Relaxed structures: Fm-3m TiN(100) on F-43m ZnTe(100)

4 cells of TiN(100) on 2 of ZnTe(100), with [01-1] along [001]; the film is strained by +1.7% and +1.7% in the plane and −0.4% along its normal. The learned potential PET-MAD placed the film on the substrate, for up to three pairs of terminations. DFT then relaxed up to 6 Å on each side of the interface, with the rest of the substrate held and the rest of the film rigid, and the same atoms of each slab alone.

The interface (24 N, 12 Te, 24 Ti and 12 Zn atoms), relaxed in r2SCAN+rVV10:
72
Lattice="4.303 4.303 0 -4.303 4.303 0 0 0 43.2" pbc="T T F"
Zn -0.003 0.005 7.17
Te 0.002 2.439 7.218
Te 0.004 6.177 7.214
Zn -2.15 2.154 8.809
Zn -2.147 6.455 8.807
Te -2.165 4.304 10.345
Te 2.165 4.303 10.345
Zn 0 0 11.87
Zn 0 4.303 11.87
Te 0 2.151 13.391
Te 0 6.455 13.391
Zn -2.151 2.151 14.912
Zn 2.151 2.151 14.912
Te -2.151 4.303 16.433
Te 2.151 4.303 16.433
Zn 0 0 17.955
Zn 0 4.303 17.955
Te -0.002 2.161 19.472
Te -0.001 6.445 19.471
Zn 2.15 2.151 20.997
Zn 2.15 6.453 20.999
Te -2.361 4.303 22.519
Te 2.365 4.301 22.519
Zn 0.002 4.303 23.427
N 0.002 4.306 25.443
N 0.002 0.003 25.521
N -2.149 2.154 25.507
N 2.153 2.155 25.507
Ti 0.002 2.111 25.621
Ti -2.213 4.306 25.558
Ti 2.217 4.305 25.559
Ti 0.003 6.5 25.621
Ti 0.002 0.003 27.634
Ti -2.149 2.155 27.611
N 0.002 2.158 27.579
Ti 2.154 2.154 27.611
N -2.147 4.306 27.581
Ti 0.001 4.306 27.588
N 2.152 4.306 27.581
N 0.002 6.455 27.579
N 0.001 0.002 29.72
N -2.15 2.154 29.712
Ti 0.001 2.154 29.669
N 2.153 2.154 29.712
Ti -2.148 4.306 29.67
N 0.001 4.305 29.701
Ti 2.151 4.305 29.67
Ti 0.002 6.456 29.668
Ti 0 0.002 31.802
Ti -2.152 2.154 31.802
N 0.002 2.153 31.775
Ti 2.151 2.154 31.802
N -2.149 4.304 31.775
Ti 0 4.305 31.802
N 2.154 4.304 31.775
N 0.003 6.456 31.775
N -2.149 2.151 33.892
Ti 0.001 2.151 33.872
N -4.301 4.303 33.892
Ti -2.151 4.303 33.872
N 0.002 4.303 33.892
Ti 2.152 4.303 33.872
N -2.149 6.454 33.892
Ti 0.001 6.455 33.872
Ti -2.148 2.151 35.856
Ti -4.3 4.302 35.856
Ti 0.003 4.302 35.856
Ti -2.148 6.454 35.856
N 0.004 2.153 36.022
N -2.148 4.305 36.022
N 2.155 4.305 36.022
N 0.004 6.456 36.022

The strained slab of Fm-3m TiN(100) alone (24 N and 24 Ti atoms), relaxed in r2SCAN+rVV10:
48
Lattice="4.303 4.303 0 -4.303 4.303 0 0 0 24" pbc="T T F"
N 0.003 0.005 6.725
N -2.149 2.156 6.725
N 2.154 2.156 6.725
N 0.003 4.308 6.725
Ti 0.003 2.156 6.881
Ti -2.149 4.307 6.881
Ti 2.154 4.308 6.881
Ti 0.003 6.459 6.881
N 0.003 2.156 8.844
N -2.149 4.308 8.844
N 2.154 4.308 8.844
N 0.003 6.459 8.844
Ti 0.003 0.004 8.877
Ti -2.149 2.156 8.877
Ti 2.155 2.157 8.878
Ti 0.003 4.308 8.878
Ti 0.003 2.156 10.93
Ti -2.148 4.308 10.93
Ti 2.155 4.308 10.93
Ti 0.003 6.459 10.93
N 0.003 0.004 10.975
N -2.148 2.157 10.975
N 2.154 2.156 10.975
N 0.003 4.307 10.975
N 0.005 2.156 13.038
N -2.147 4.308 13.038
N 2.156 4.308 13.038
N 0.005 6.459 13.038
Ti 0.002 0.005 13.065
Ti -2.149 2.157 13.065
Ti 2.154 2.157 13.065
Ti 0.002 4.308 13.065
Ti 0.003 2.155 15.135
Ti -2.148 4.306 15.135
Ti 2.155 4.306 15.135
Ti 0.003 6.458 15.135
N -2.147 2.155 15.155
N -4.298 4.306 15.155
N 0.005 4.306 15.155
N -2.147 6.458 15.155
Ti -2.146 2.154 17.12
Ti -4.298 4.305 17.12
Ti 0.005 4.305 17.12
Ti -2.146 6.457 17.12
N 0.006 2.156 17.285
N -2.145 4.308 17.285
N 2.158 4.308 17.285
N 0.006 6.46 17.285

The interface (24 N, 12 Te, 24 Ti and 12 Zn atoms), relaxed in r2SCAN+rVV10:
72
Lattice="4.303 4.303 0 -4.303 4.303 0 0 0 46.08" pbc="T T F"
Te 0.006 6.438 6.938
Zn -1.569 6.461 8.865
Zn 1.576 6.464 8.87
Te -2.152 4.312 10.261
Te 2.153 4.307 10.259
Zn 0 0.021 11.8
Zn 0.001 4.281 11.797
Te 0 2.151 13.311
Te 0 6.455 13.311
Zn -2.151 2.151 14.832
Zn 2.151 2.151 14.832
Te -2.151 4.303 16.354
Te 2.151 4.303 16.354
Zn 0 0 17.875
Zn 0 4.303 17.875
Te 0 2.151 19.396
Te 0 6.455 19.396
Zn -2.128 6.454 20.932
Zn 2.138 6.453 20.904
Te -2.191 4.284 22.455
Te 2.111 4.321 22.457
Zn -0.061 0.711 23.748
Zn -0.063 3.588 23.748
Te 0.501 2.15 25.753
N 2.054 2.139 28.632
N -0.124 4.308 28.603
N 4.179 4.274 28.603
N 2.018 6.443 28.596
Ti -0.145 2.14 28.663
Ti -2.271 4.297 28.722
Ti 2.033 4.285 28.722
Ti -0.116 6.442 28.737
N -0.122 2.14 30.687
Ti 2.005 2.14 30.726
N -2.273 4.291 30.691
Ti -0.121 4.265 30.724
N 2.03 4.291 30.691
Ti 4.182 4.317 30.724
N -0.119 6.443 30.695
Ti 2.055 6.443 30.726
Ti -0.123 2.14 32.785
N 2.034 2.139 32.825
Ti -2.272 4.291 32.784
N -0.12 4.294 32.824
Ti 2.032 4.291 32.784
N 4.183 4.288 32.824
Ti -0.117 6.442 32.789
N 2.028 6.442 32.824
N -0.119 2.139 34.89
Ti 2.03 2.14 34.917
N -2.27 4.291 34.89
Ti -0.121 4.291 34.917
N 2.033 4.291 34.89
Ti 4.182 4.291 34.917
N -0.119 6.442 34.89
Ti 2.03 6.443 34.917
Ti -0.12 2.138 36.987
N 2.033 2.138 37.007
Ti -2.272 4.289 36.987
N -0.119 4.289 37.007
Ti 2.031 4.289 36.987
N 4.184 4.289 37.007
Ti -0.12 6.441 36.987
N 2.033 6.441 37.007
Ti 2.033 2.137 38.971
Ti -0.118 4.288 38.971
Ti 4.185 4.288 38.971
Ti 2.033 6.44 38.971
N -0.117 2.14 39.137
N -2.269 4.291 39.137
N 2.034 4.291 39.137
N -0.117 6.442 39.137
